Relaxed structures from a DFT study of the coincidence interface of Mo(110) with Si-terminated 3C-SiC(111)

They can include metastable forms and reference structures, such as a clean host or a free molecule. Learned potentials proposed many of the starting structures, and made any amorphous part.

A periodic cell (C40Mo69Si40), relaxed in r2SCAN with the first 32 atoms held:
149
Lattice="-2.7286 7.7175 0 -10.9142 0 0 0.1092 -0.5503 23.1472" pbc="T T T"
Mo -12.448 5.581 0.92
Mo -6.991 5.581 0.92
Mo -10.427 0.443 0.956
Mo -7.739 0.435 1.022
Mo -4.97 0.443 0.956
Mo -2.282 0.435 1.022
Mo -11.452 2.991 1.022
Mo -8.69 2.997 0.973
Mo -5.995 2.991 1.022
Mo -3.233 2.997 0.973
Mo -9.696 5.57 1.029
Mo -4.239 5.57 1.029
Si -10.949 0.038 21.514
Si -5.492 0.038 21.514
Si -10.917 6.226 21.497
Si -5.46 6.226 21.497
Si -8.182 1.572 21.574
Si -2.725 1.572 21.574
Si -10.911 3.148 21.561
Si -5.454 3.148 21.561
Si -8.202 4.7 21.564
Si -2.745 4.7 21.564
C -7.278 0.025 22.032
C -1.821 0.025 22.032
C -10.005 4.698 22.056
C -4.548 4.698 22.056
C -12.711 6.239 22.148
C -7.254 6.239 22.148
C -10.028 1.592 22.277
C -4.57 1.592 22.277
C -7.26 3.145 22.251
C -1.803 3.145 22.251
Mo -9.59 1.699 3.213
Mo -6.857 1.716 3.176
Mo -4.134 1.702 3.208
Mo -1.395 1.718 3.174
Mo -10.534 4.266 3.168
Mo -7.807 4.286 3.205
Mo -5.082 4.266 3.164
Mo -2.343 4.289 3.206
Mo -11.442 6.838 3.21
Mo -5.989 6.839 3.205
Mo -8.685 6.856 3.217
Mo -3.225 6.854 3.217
Mo -10.5 0.407 5.435
Mo -5.06 0.415 5.43
Mo -2.32 0.407 5.442
Mo -11.407 2.975 5.431
Mo -8.678 2.975 5.421
Mo -5.956 2.98 5.419
Mo -3.226 2.985 5.408
Mo -12.312 5.548 5.429
Mo -6.863 5.548 5.422
Mo -9.6 5.562 5.449
Mo -4.135 5.566 5.43
Mo -7.775 0.402 5.457
Mo -4.156 1.703 7.64
Mo -1.397 1.697 7.634
Mo -10.474 4.252 7.645
Mo -5.024 4.254 7.631
Mo -2.306 4.257 7.64
Mo -5.945 6.833 7.62
Mo -9.578 1.675 7.688
Mo -6.873 1.668 7.694
Mo -7.748 4.234 7.65
Mo -8.659 6.824 7.662
Mo -3.202 6.831 7.655
Mo -11.387 6.854 7.699
Mo -2.393 0.452 9.822
Mo -10.511 0.371 9.941
Mo -5.061 0.365 9.868
Mo -11.367 2.94 9.912
Mo -8.675 2.915 9.925
Mo -5.891 2.96 9.942
Mo -3.228 2.989 9.892
Mo -12.244 5.442 9.901
Mo -9.495 5.548 9.86
Mo -6.767 5.467 9.881
Mo -4.06 5.61 9.892
Mo -7.775 0.39 10.042
Mo -1.647 -0.061 12.087
Mo -10.044 1.703 12.118
Mo -4.54 1.654 12.099
Mo -1.921 3.208 12.103
Mo -7.374 3.275 12.114
Mo -10.263 4.691 12.083
Mo -4.758 4.656 12.091
Mo -12.938 6.281 12.124
Mo -7.617 6.31 12.071
Si -8.264 1.604 13.946
Si -11.002 6.302 13.947
Si -10.987 0.093 14.039
Si -5.608 0.107 13.953
Si -2.82 1.614 13.991
Si -11.031 3.178 14.021
Si -5.578 3.155 13.991
Si -8.331 4.736 13.999
Si -2.853 4.72 14.008
Si -5.59 6.26 13.969
C -7.374 0.097 14.617
C -1.909 0.077 14.613
C -10.089 1.642 14.613
C -4.643 1.622 14.598
C -7.386 3.178 14.599
C -1.923 3.166 14.618
C -10.124 4.726 14.619
C -4.662 4.709 14.603
C -12.818 6.258 14.632
C -7.391 6.279 14.6
Si -7.349 0.077 16.502
Si -1.89 0.067 16.51
Si -10.069 1.621 16.507
Si -4.621 1.615 16.497
Si -7.354 3.16 16.494
Si -1.896 3.155 16.514
Si -10.081 4.708 16.508
Si -4.625 4.702 16.502
Si -12.795 6.243 16.514
Si -7.351 6.251 16.495
C -9.155 0.078 17.115
C -3.698 0.076 17.104
C -6.43 1.619 17.115
C -0.972 1.611 17.117
C -9.159 3.163 17.119
C -3.706 3.158 17.116
C -11.885 4.691 17.116
C -6.432 4.698 17.1
C -9.153 6.246 17.114
C -3.694 6.239 17.113
Si -9.13 0.064 19.013
Si -3.675 0.063 19.009
Si -6.412 1.609 19.024
Si -0.954 1.605 19.029
Si -9.137 3.153 19.031
Si -3.684 3.152 19.031
Si -11.863 4.686 19.018
Si -6.408 4.689 19.009
Si -9.134 6.23 19.019
Si -3.678 6.227 19.02
C -10.931 0.062 19.622
C -5.473 0.065 19.62
C -10.951 3.134 19.649
C -5.496 3.137 19.647
C -8.201 4.686 19.639
C -2.745 4.684 19.64
C -10.95 6.23 19.593
C -5.494 6.23 19.591
C -8.227 1.616 19.652
C -2.772 1.615 19.651

A periodic cell (C40Mo69Si40), relaxed in r2SCAN with the first 32 atoms held:
149
Lattice="-2.7286 7.7175 0 -10.9142 0 0 0.1092 -0.5503 23.1472" pbc="T T T"
Mo -12.448 5.581 0.92
Mo -6.991 5.581 0.92
Mo -10.427 0.443 0.956
Mo -7.739 0.435 1.022
Mo -4.97 0.443 0.956
Mo -2.282 0.435 1.022
Mo -11.452 2.991 1.022
Mo -8.69 2.997 0.973
Mo -5.995 2.991 1.022
Mo -3.233 2.997 0.973
Mo -9.696 5.57 1.029
Mo -4.239 5.57 1.029
Si -10.949 0.038 21.514
Si -5.492 0.038 21.514
Si -10.917 6.226 21.497
Si -5.46 6.226 21.497
Si -8.182 1.572 21.574
Si -2.725 1.572 21.574
Si -10.911 3.148 21.561
Si -5.454 3.148 21.561
Si -8.202 4.7 21.564
Si -2.745 4.7 21.564
C -7.278 0.025 22.032
C -1.821 0.025 22.032
C -10.005 4.698 22.056
C -4.548 4.698 22.056
C -12.711 6.239 22.148
C -7.254 6.239 22.148
C -10.028 1.592 22.277
C -4.57 1.592 22.277
C -7.26 3.145 22.251
C -1.803 3.145 22.251
Mo -9.605 1.72 3.211
Mo -6.868 1.737 3.174
Mo -4.149 1.721 3.213
Mo -1.412 1.737 3.174
Mo -10.549 4.284 3.164
Mo -7.817 4.306 3.204
Mo -5.094 4.285 3.164
Mo -2.358 4.306 3.204
Mo -11.455 6.856 3.206
Mo -8.697 6.874 3.219
Mo -6 6.858 3.205
Mo -3.24 6.874 3.22
Mo -10.535 0.444 5.418
Mo -7.81 0.448 5.447
Mo -2.35 0.446 5.447
Mo -5.083 0.452 5.423
Mo -11.436 3.014 5.426
Mo -8.705 3.02 5.416
Mo -5.988 3.019 5.43
Mo -3.255 3.025 5.413
Mo -12.336 5.585 5.431
Mo -9.616 5.599 5.438
Mo -6.878 5.583 5.431
Mo -4.164 5.605 5.435
Mo -1.435 1.751 7.638
Mo -10.493 4.3 7.65
Mo -2.345 4.303 7.644
Mo -11.444 6.888 7.629
Mo -8.709 6.886 7.639
Mo -5.99 6.896 7.628
Mo -9.63 1.758 7.674
Mo -6.89 1.764 7.669
Mo -4.196 1.756 7.662
Mo -7.807 4.295 7.674
Mo -5.059 4.297 7.667
Mo -3.251 6.883 7.653
Mo -7.916 0.5 9.833
Mo -6.789 5.576 9.822
Mo -10.605 0.422 9.932
Mo -5.173 0.459 9.924
Mo -2.446 0.538 9.883
Mo -11.378 3.029 9.898
Mo -3.298 3.045 9.897
Mo -12.27 5.52 9.879
Mo -9.532 5.641 9.899
Mo -4.091 5.677 9.918
Mo -8.707 3.05 9.991
Mo -5.978 3.04 9.983
Mo -7.17 -0.12 12.1
Mo -1.667 -0.046 12.136
Mo -9.984 1.592 12.101
Mo -4.408 1.563 12.115
Mo -1.87 3.109 12.093
Mo -10.265 4.639 12.099
Mo -4.645 4.603 12.099
Mo -12.939 6.211 12.129
Mo -7.467 6.287 12.079
Si -8.206 1.592 13.931
Si -5.56 3.094 13.924
Si -8.246 4.623 13.906
Si -10.945 0.028 14.047
Si -5.5 0.032 14.015
Si -2.76 1.557 14.033
Si -10.971 3.101 14.007
Si -2.803 4.647 14.01
Si -10.978 6.207 14.016
Si -5.521 6.186 13.978
C -7.321 0.035 14.615
C -1.857 0.012 14.633
C -10.031 1.569 14.611
C -4.59 1.574 14.602
C -7.329 3.112 14.588
C -1.86 3.107 14.626
C -10.053 4.65 14.597
C -4.611 4.633 14.601
C -12.778 6.19 14.645
C -7.328 6.186 14.603
Si -7.311 0.035 16.506
Si -1.855 0.023 16.521
Si -10.033 1.578 16.507
Si -4.586 1.578 16.501
Si -7.316 3.119 16.484
Si -1.856 3.115 16.521
Si -10.036 4.66 16.496
Si -4.591 4.654 16.496
Si -12.764 6.199 16.528
Si -7.309 6.196 16.496
C -9.119 0.038 17.114
C -3.668 0.036 17.106
C -6.398 1.577 17.115
C -0.937 1.571 17.122
C -9.125 3.122 17.118
C -3.67 3.119 17.119
C -11.846 4.652 17.116
C -6.395 4.654 17.106
C -9.118 6.204 17.107
C -3.663 6.196 17.118
Si -9.109 0.041 19.015
Si -3.656 0.039 19.01
Si -6.393 1.585 19.024
Si -0.934 1.582 19.031
Si -9.118 3.131 19.029
Si -3.664 3.129 19.032
Si -11.84 4.663 19.019
Si -6.387 4.664 19.01
Si -9.114 6.206 19.016
Si -3.659 6.202 19.024
C -10.913 0.041 19.622
C -5.458 0.043 19.62
C -5.478 3.116 19.648
C -8.184 4.666 19.639
C -2.726 4.663 19.642
C -10.932 6.21 19.593
C -5.478 6.209 19.592
C -8.211 1.597 19.652
C -2.755 1.594 19.651
C -10.933 3.114 19.65

A periodic cell (C40Mo69Si40), relaxed in r2SCAN with the first 32 atoms held:
149
Lattice="-2.7286 7.7175 0 -10.9142 0 0 0.1092 -0.5503 23.1472" pbc="T T T"
Mo -12.448 5.581 0.92
Mo -6.991 5.581 0.92
Mo -10.427 0.443 0.956
Mo -7.739 0.435 1.022
Mo -4.97 0.443 0.956
Mo -2.282 0.435 1.022
Mo -11.452 2.991 1.022
Mo -8.69 2.997 0.973
Mo -5.995 2.991 1.022
Mo -3.233 2.997 0.973
Mo -9.696 5.57 1.029
Mo -4.239 5.57 1.029
Si -10.949 0.038 21.514
Si -5.492 0.038 21.514
Si -10.917 6.226 21.497
Si -5.46 6.226 21.497
Si -8.182 1.572 21.574
Si -2.725 1.572 21.574
Si -10.911 3.148 21.561
Si -5.454 3.148 21.561
Si -8.202 4.7 21.564
Si -2.745 4.7 21.564
C -7.278 0.025 22.032
C -1.821 0.025 22.032
C -10.005 4.698 22.056
C -4.548 4.698 22.056
C -12.711 6.239 22.148
C -7.254 6.239 22.148
C -10.028 1.592 22.277
C -4.57 1.592 22.277
C -7.26 3.145 22.251
C -1.803 3.145 22.251
Mo -9.638 1.668 3.213
Mo -6.896 1.688 3.175
Mo -4.177 1.666 3.218
Mo -1.444 1.687 3.177
Mo -10.582 4.238 3.166
Mo -5.119 4.237 3.168
Mo -7.848 4.251 3.204
Mo -2.393 4.252 3.208
Mo -11.495 6.803 3.199
Mo -8.728 6.822 3.219
Mo -6.032 6.804 3.205
Mo -3.273 6.823 3.22
Mo -10.6 0.347 5.419
Mo -7.869 0.345 5.439
Mo -5.137 0.344 5.427
Mo -11.504 2.921 5.428
Mo -8.771 2.92 5.407
Mo -6.037 2.919 5.432
Mo -3.31 2.92 5.42
Mo -12.415 5.492 5.442
Mo -9.688 5.503 5.434
Mo -6.941 5.484 5.432
Mo -2.397 0.334 5.458
Mo -4.225 5.495 5.456
Mo -6.996 1.597 7.63
Mo -7.893 4.15 7.645
Mo -10.607 4.154 7.643
Mo -11.561 6.736 7.64
Mo -8.803 6.74 7.63
Mo -9.73 1.592 7.655
Mo -4.26 1.591 7.656
Mo -1.53 1.58 7.652
Mo -2.435 4.144 7.69
Mo -5.125 4.162 7.686
Mo -6.086 6.727 7.651
Mo -3.36 6.701 7.716
Mo -2.56 0.188 9.888
Mo -10.721 0.26 9.93
Mo -8.051 0.275 9.878
Mo -5.263 0.266 9.891
Mo -11.497 2.818 9.927
Mo -6.067 2.771 9.915
Mo -3.349 2.82 9.918
Mo -8.815 2.854 9.906
Mo -12.444 5.33 9.917
Mo -6.967 5.314 9.852
Mo -9.691 5.492 9.853
Mo -4.27 5.388 10.074
Mo -7.067 0.026 12.101
Mo -1.617 0.234 12.129
Mo -9.92 1.711 12.106
Mo -4.523 1.731 12.074
Mo -7.331 3.32 12.1
Mo -1.929 3.341 12.105
Mo -10.19 4.656 12.091
Mo -12.651 6.423 12.124
Mo -7.208 6.386 12.074
Si -5.435 3.277 13.927
Si -5.415 6.297 13.931
Si -10.892 0.143 14.037
Si -5.425 0.143 14.016
Si -8.157 1.681 13.982
Si -2.74 1.706 14
Si -10.943 3.21 14.019
Si -8.192 4.782 13.975
Si -2.771 4.808 13.966
Si -10.901 6.308 14.018
C -7.247 0.136 14.619
C -1.806 0.151 14.608
C -9.982 1.684 14.614
C -4.546 1.701 14.599
C -7.255 3.233 14.595
C -1.827 3.245 14.617
C -9.998 4.755 14.619
C -4.537 4.783 14.616
C -12.716 6.318 14.635
C -7.249 6.315 14.603
Si -7.267 0.111 16.513
Si -1.816 0.113 16.502
Si -9.996 1.659 16.512
Si -4.548 1.665 16.499
Si -7.269 3.2 16.491
Si -1.827 3.203 16.508
Si -10 4.737 16.514
Si -4.546 4.748 16.501
Si -12.726 6.283 16.518
Si -7.261 6.282 16.497
C -9.08 0.114 17.113
C -3.629 0.116 17.1
C -6.361 1.653 17.115
C -0.904 1.654 17.114
C -9.083 3.195 17.12
C -3.636 3.198 17.123
C -11.814 4.73 17.115
C -6.358 4.731 17.109
C -9.077 6.278 17.111
C -3.624 6.285 17.118
Si -9.088 0.085 19.015
Si -3.633 0.085 19.008
Si -6.371 1.63 19.027
Si -0.914 1.628 19.026
Si -9.095 3.174 19.033
Si -3.642 3.174 19.032
Si -11.822 4.708 19.017
Si -6.366 4.709 19.012
Si -9.091 6.25 19.02
Si -3.637 6.253 19.021
C -10.894 0.083 19.623
C -5.438 0.083 19.62
C -10.915 3.154 19.647
C -5.46 3.155 19.648
C -8.165 4.704 19.641
C -2.709 4.705 19.641
C -10.913 6.249 19.592
C -5.459 6.25 19.59
C -8.191 1.634 19.654
C -2.736 1.634 19.651

A periodic cell (C40Mo71Si40), relaxed in r2SCAN with the first 32 atoms held:
151
Lattice="-2.7286 7.7175 0 -10.9142 0 0 0.1092 -0.5503 23.1472" pbc="T T T"
Mo -12.448 5.581 0.92
Mo -6.991 5.581 0.92
Mo -10.427 0.443 0.956
Mo -7.739 0.435 1.022
Mo -4.97 0.443 0.956
Mo -2.282 0.435 1.022
Mo -11.452 2.991 1.022
Mo -8.69 2.997 0.973
Mo -5.995 2.991 1.022
Mo -3.233 2.997 0.973
Mo -9.696 5.57 1.029
Mo -4.239 5.57 1.029
Si -10.949 0.038 21.514
Si -5.492 0.038 21.514
Si -10.917 6.226 21.497
Si -5.46 6.226 21.497
Si -8.182 1.572 21.574
Si -2.725 1.572 21.574
Si -10.911 3.148 21.561
Si -5.454 3.148 21.561
Si -8.202 4.7 21.564
Si -2.745 4.7 21.564
C -7.278 0.025 22.032
C -1.821 0.025 22.032
C -10.005 4.698 22.056
C -4.548 4.698 22.056
C -12.711 6.239 22.148
C -7.254 6.239 22.148
C -10.028 1.592 22.277
C -4.57 1.592 22.277
C -7.26 3.145 22.251
C -1.803 3.145 22.251
Mo -6.878 1.741 3.147
Mo -10.563 4.29 3.14
Mo -5.103 4.291 3.14
Mo -9.618 1.724 3.185
Mo -4.157 1.724 3.184
Mo -1.422 1.741 3.15
Mo -7.827 4.31 3.171
Mo -2.37 4.311 3.177
Mo -11.471 6.861 3.177
Mo -8.707 6.882 3.183
Mo -6.01 6.86 3.178
Mo -3.25 6.881 3.189
Mo -7.829 0.448 5.386
Mo -10.559 0.453 5.379
Mo -5.099 0.462 5.369
Mo -2.363 0.453 5.395
Mo -11.467 3.023 5.377
Mo -8.735 3.023 5.355
Mo -6 3.027 5.365
Mo -3.269 3.03 5.366
Mo -12.366 5.597 5.382
Mo -9.647 5.611 5.375
Mo -6.907 5.599 5.364
Mo -4.181 5.613 5.39
Mo -7.837 4.319 7.549
Mo -9.67 1.739 7.596
Mo -6.933 1.754 7.568
Mo -4.202 1.762 7.584
Mo -1.466 1.756 7.593
Mo -10.553 4.313 7.558
Mo -5.083 4.329 7.569
Mo -2.383 4.318 7.59
Mo -11.482 6.907 7.579
Mo -8.757 6.902 7.579
Mo -6.012 6.922 7.564
Mo -3.283 6.896 7.599
Mo -8.799 3.027 9.729
Mo -5.991 3.1 9.743
Mo -6.875 5.63 9.661
Mo -7.909 0.504 9.833
Mo -5.19 0.519 9.82
Mo -11.452 3.015 9.813
Mo -3.315 3.063 9.822
Mo -12.358 5.553 9.798
Mo -9.66 5.645 9.755
Mo -10.614 0.436 9.895
Mo -2.459 0.518 9.855
Mo -4.154 5.686 9.884
Mo -7.853 4.397 11.683
Mo -6.943 2.105 11.883
Mo -4.339 1.7 12.038
Mo -10.476 4.555 11.954
Mo -6.941 6.735 11.975
Mo -1.603 -0.022 12.147
Mo -9.893 1.624 12.062
Mo -1.889 3.073 12.089
Mo -4.702 4.532 12.065
Mo -12.966 6.23 12.089
Mo -9.72 7.229 12.082
Si -10.943 3.085 14.035
Si -5.53 3.082 14.032
Si -2.78 4.625 13.998
Si -10.891 0.011 14.072
Si -5.442 0.014 14.069
Si -8.178 1.54 14.051
Si -2.727 1.538 14.067
Si -8.206 4.657 14.079
Si -10.961 6.125 14.058
Si -5.473 6.197 14.052
C -7.286 -0.028 14.636
C -9.996 1.551 14.642
C -4.58 4.63 14.631
C -1.796 0.011 14.68
C -4.555 1.566 14.668
C -7.3 3.089 14.718
C -1.833 3.091 14.66
C -10.025 4.615 14.691
C -12.753 6.163 14.667
C -7.271 6.2 14.716
Si -7.28 -0.005 16.541
Si -10.008 1.567 16.544
Si -1.835 3.108 16.546
Si -4.565 4.647 16.533
Si -1.819 0.022 16.558
Si -4.556 1.568 16.557
Si -7.288 3.094 16.578
Si -10.02 4.636 16.565
Si -12.745 6.182 16.551
Si -7.271 6.198 16.577
C -9.096 0.021 17.13
C -3.64 6.188 17.144
C -3.629 0.036 17.157
C -6.373 1.544 17.159
C -0.911 1.569 17.15
C -9.104 3.101 17.172
C -3.647 3.115 17.151
C -11.833 4.641 17.153
C -6.365 4.641 17.157
C -9.092 6.183 17.157
Si -9.096 0.032 19.029
Si -3.635 0.038 19.041
Si -0.919 1.579 19.05
Si -11.832 4.656 19.041
Si -6.368 4.656 19.043
Si -9.1 6.196 19.048
Si -3.645 6.197 19.042
Si -6.378 1.567 19.053
Si -9.107 3.119 19.063
Si -3.649 3.125 19.054
C -10.901 0.037 19.63
C -5.441 0.033 19.638
C -10.922 6.203 19.605
C -5.462 6.205 19.608
C -8.199 1.585 19.667
C -2.74 1.594 19.666
C -10.923 3.11 19.666
C -5.465 3.104 19.662
C -8.17 4.656 19.658
C -2.716 4.66 19.657

A periodic cell (C40Mo71Si40), relaxed in r2SCAN with the first 32 atoms held:
151
Lattice="-2.7286 7.7175 0 -10.9142 0 0 0.1092 -0.5503 23.1472" pbc="T T T"
Mo -12.448 5.581 0.92
Mo -6.991 5.581 0.92
Mo -10.427 0.443 0.956
Mo -7.739 0.435 1.022
Mo -4.97 0.443 0.956
Mo -2.282 0.435 1.022
Mo -11.452 2.991 1.022
Mo -8.69 2.997 0.973
Mo -5.995 2.991 1.022
Mo -3.233 2.997 0.973
Mo -9.696 5.57 1.029
Mo -4.239 5.57 1.029
Si -10.949 0.038 21.514
Si -5.492 0.038 21.514
Si -10.917 6.226 21.497
Si -5.46 6.226 21.497
Si -8.182 1.572 21.574
Si -2.725 1.572 21.574
Si -10.911 3.148 21.561
Si -5.454 3.148 21.561
Si -8.202 4.7 21.564
Si -2.745 4.7 21.564
C -7.278 0.025 22.032
C -1.821 0.025 22.032
C -10.005 4.698 22.056
C -4.548 4.698 22.056
C -12.711 6.239 22.148
C -7.254 6.239 22.148
C -10.028 1.592 22.277
C -4.57 1.592 22.277
C -7.26 3.145 22.251
C -1.803 3.145 22.251
Mo -6.885 1.692 3.147
Mo -1.427 1.695 3.149
Mo -10.565 4.242 3.142
Mo -5.109 4.243 3.138
Mo -9.621 1.675 3.181
Mo -4.167 1.675 3.183
Mo -7.836 4.258 3.174
Mo -2.376 4.258 3.173
Mo -11.478 6.811 3.173
Mo -8.716 6.829 3.191
Mo -6.024 6.81 3.174
Mo -3.258 6.832 3.185
Mo -10.57 0.366 5.372
Mo -7.839 0.356 5.388
Mo -5.117 0.36 5.372
Mo -2.384 0.358 5.387
Mo -11.468 2.935 5.369
Mo -8.742 2.936 5.369
Mo -6.017 2.925 5.379
Mo -3.286 2.925 5.36
Mo -12.377 5.493 5.364
Mo -9.657 5.515 5.388
Mo -6.922 5.497 5.378
Mo -4.198 5.506 5.369
Mo -6.059 6.741 7.543
Mo -3.302 6.745 7.543
Mo -9.691 1.63 7.587
Mo -6.951 1.613 7.581
Mo -4.221 1.605 7.61
Mo -1.51 1.608 7.578
Mo -5.123 4.144 7.559
Mo -10.567 4.178 7.585
Mo -7.86 4.174 7.589
Mo -2.381 4.151 7.586
Mo -11.501 6.762 7.565
Mo -8.762 6.758 7.584
Mo -4.24 5.381 9.646
Mo -10.655 0.311 9.73
Mo -7.954 0.32 9.745
Mo -12.397 5.377 9.74
Mo -2.456 0.219 9.76
Mo -5.137 0.288 9.836
Mo -6.053 2.803 9.847
Mo -6.952 5.368 9.829
Mo -9.639 5.516 9.825
Mo -3.306 2.829 9.889
Mo -11.474 2.868 9.872
Mo -8.778 2.884 9.862
Mo -3.309 6.409 11.78
Mo -11.731 6.629 11.787
Mo -1.749 1.04 11.933
Mo -6.876 0.347 12.035
Mo -5.027 4.541 11.956
Mo -9.966 1.657 12.063
Mo -4.487 1.702 12.095
Mo -7.375 3.198 12.134
Mo -1.9 3.62 12.068
Mo -10.034 4.629 12.124
Mo -7.313 6.318 12.099
Si -10.942 0.08 14.006
Si -8.202 1.64 14.033
Si -10.971 3.21 14.02
Si -8.203 4.76 14.044
Si -2.822 4.894 14.036
Si -5.439 6.32 13.971
Si -5.445 0.121 14.082
Si -2.761 1.729 14.117
Si -5.497 3.219 14.083
Si -10.939 6.298 14.109
C -10.039 1.655 14.614
C -1.863 3.287 14.643
C -7.265 0.123 14.691
C -1.84 0.149 14.669
C -4.565 1.685 14.675
C -7.306 3.198 14.668
C -10.01 4.74 14.663
C -4.592 4.771 14.706
C -7.267 6.3 14.653
C -12.746 6.325 14.757
Si -10.026 1.649 16.523
Si -1.839 3.23 16.539
Si -7.277 6.276 16.542
Si -7.28 0.111 16.569
Si -1.833 0.115 16.551
Si -4.562 1.658 16.569
Si -7.302 3.188 16.553
Si -10.014 4.733 16.551
Si -4.576 4.743 16.572
Si -12.745 6.295 16.598
C -3.646 0.11 17.146
C -0.925 1.664 17.136
C -9.112 3.184 17.149
C -9.09 6.273 17.147
C -9.095 0.127 17.159
C -6.375 1.652 17.166
C -3.648 3.199 17.163
C -11.822 4.736 17.161
C -6.386 4.723 17.155
C -3.651 6.284 17.171
Si -9.097 0.093 19.042
Si -3.643 0.083 19.037
Si -0.924 1.633 19.042
Si -11.827 4.709 19.044
Si -6.381 4.706 19.042
Si -9.1 6.248 19.043
Si -6.38 1.629 19.059
Si -9.111 3.169 19.053
Si -3.647 3.175 19.059
Si -3.651 6.253 19.053
C -10.904 0.087 19.635
C -5.446 0.081 19.636
C -5.471 6.247 19.61
C -10.921 6.253 19.607
C -8.2 1.638 19.673
C -2.743 1.633 19.666
C -10.925 3.153 19.664
C -5.466 3.155 19.665
C -8.178 4.7 19.656
C -2.715 4.705 19.658

A slab (C40Mo70Si40), relaxed in r2SCAN with the first 32 atoms held:
150
Lattice="-2.7286 7.7175 0 -10.9142 0 0 0 0 34.2638" pbc="T T F"
Si -5.492 0.038 14.019
Si -0.035 0.038 14.019
Si -10.917 6.226 14.002
Si -5.46 6.226 14.002
Si -8.182 1.572 14.08
Si -2.725 1.572 14.08
Si -10.911 3.148 14.067
Si -5.454 3.148 14.067
Si -8.202 4.7 14.069
Si -2.745 4.7 14.069
C -7.278 0.025 14.538
C -1.821 0.025 14.538
C -10.005 4.698 14.562
C -4.548 4.698 14.562
C -12.711 6.239 14.653
C -7.254 6.239 14.653
C -10.028 1.592 14.782
C -4.57 1.592 14.782
C -7.26 3.145 14.756
C -1.803 3.145 14.756
Mo -8.581 2.447 16.626
Mo -3.124 2.447 16.626
Mo -12.339 5.031 16.573
Mo -6.881 5.031 16.573
Mo -13.046 7.61 16.609
Mo -7.589 7.61 16.609
Mo -11.343 2.441 16.675
Mo -5.886 2.441 16.675
Mo -9.587 5.02 16.682
Mo -4.13 5.02 16.682
Mo -10.358 7.602 16.674
Mo -4.901 7.602 16.674
Si -8.241 1.542 6.24
Si -2.784 1.542 6.237
Si -10.967 6.266 6.235
Si -5.51 6.266 6.236
Si -5.547 0.046 6.848
Si -0.09 0.046 6.847
Si -10.975 3.133 6.808
Si -5.518 3.133 6.808
Si -8.245 4.677 6.8
Si -2.788 4.677 6.801
C -7.336 0.046 7.103
C -1.879 0.046 7.104
C -10.053 1.583 7.074
C -4.596 1.583 7.074
C -7.331 3.12 7.065
C -1.874 3.12 7.065
C -10.058 4.688 7.065
C -4.601 4.688 7.065
C -12.779 6.229 7.071
C -7.322 6.229 7.072
Si -7.315 0.046 9.002
Si -1.858 0.046 9.002
Si -10.048 1.594 9.03
Si -4.59 1.594 9.03
Si -7.317 3.124 9.023
Si -1.86 3.124 9.023
Si -10.041 4.685 9.023
Si -4.583 4.685 9.023
Si -12.769 6.219 9.025
Si -7.312 6.219 9.025
C -9.122 0.052 9.615
C -3.665 0.052 9.615
C -6.407 1.588 9.643
C -0.95 1.588 9.643
C -9.126 3.133 9.634
C -3.669 3.132 9.634
C -11.851 4.673 9.62
C -6.394 4.673 9.62
C -9.123 6.22 9.635
C -3.666 6.22 9.635
Si -9.11 0.049 11.523
Si -3.653 0.049 11.523
Si -6.398 1.593 11.542
Si -0.94 1.593 11.542
Si -9.12 3.137 11.547
Si -3.663 3.137 11.547
Si -11.843 4.675 11.527
Si -6.386 4.675 11.527
Si -9.118 6.215 11.533
Si -3.661 6.215 11.533
C -10.913 0.051 12.128
C -5.456 0.051 12.128
C -8.185 4.673 12.149
C -2.728 4.673 12.149
C -10.935 6.219 12.102
C -5.478 6.219 12.102
C -8.214 1.602 12.164
C -2.757 1.602 12.163
C -10.936 3.124 12.156
C -5.479 3.124 12.156
Mo -6.761 1.177 18.82
Mo -1.299 1.178 18.819
Mo -10.441 3.726 18.809
Mo -7.709 3.746 18.846
Mo -4.987 3.726 18.808
Mo -2.249 3.748 18.849
Mo -11.346 6.298 18.849
Mo -5.893 6.299 18.849
Mo -9.493 1.16 18.857
Mo -4.04 1.161 18.855
Mo -8.591 6.315 18.862
Mo -3.129 6.315 18.862
Mo -3.146 2.452 21.045
Mo -11.328 2.444 21.064
Mo -8.606 2.448 21.061
Mo -5.873 2.449 21.061
Mo -12.227 5.014 21.075
Mo -9.515 5.033 21.075
Mo -6.786 5.019 21.055
Mo -4.06 5.031 21.073
Mo -13.147 7.589 21.059
Mo -10.424 7.587 21.085
Mo -7.707 7.602 21.067
Mo -4.971 7.593 21.08
Mo -9.506 1.158 23.312
Mo -6.792 1.156 23.315
Mo -4.079 1.168 23.286
Mo -1.317 1.165 23.262
Mo -10.414 3.741 23.304
Mo -7.695 3.734 23.299
Mo -4.974 3.739 23.268
Mo -2.233 3.741 23.271
Mo -11.327 6.312 23.309
Mo -8.606 6.308 23.319
Mo -5.9 6.317 23.265
Mo -3.129 6.31 23.272
Mo -4.991 7.57 25.434
Mo -11.351 2.44 25.499
Mo -3.143 2.442 25.488
Mo -8.621 2.459 25.531
Mo -5.89 2.453 25.526
Mo -9.519 5.04 25.507
Mo -6.805 5.03 25.535
Mo -4.07 5.039 25.456
Mo -13.134 7.585 25.544
Mo -12.294 5.026 25.574
Mo -10.419 7.61 25.586
Mo -7.699 7.595 25.575
Mo -3.931 1.246 27.569
Mo -6.812 1.372 27.621
Mo -10.415 3.822 27.587
Mo -4.762 3.871 27.627
Mo -5.775 6.322 27.629
Mo -1.064 0.216 27.74
Mo -9.679 1.385 27.654
Mo -7.545 3.68 27.65
Mo -2.641 5.347 27.764
Mo -1.779 2.851 27.854
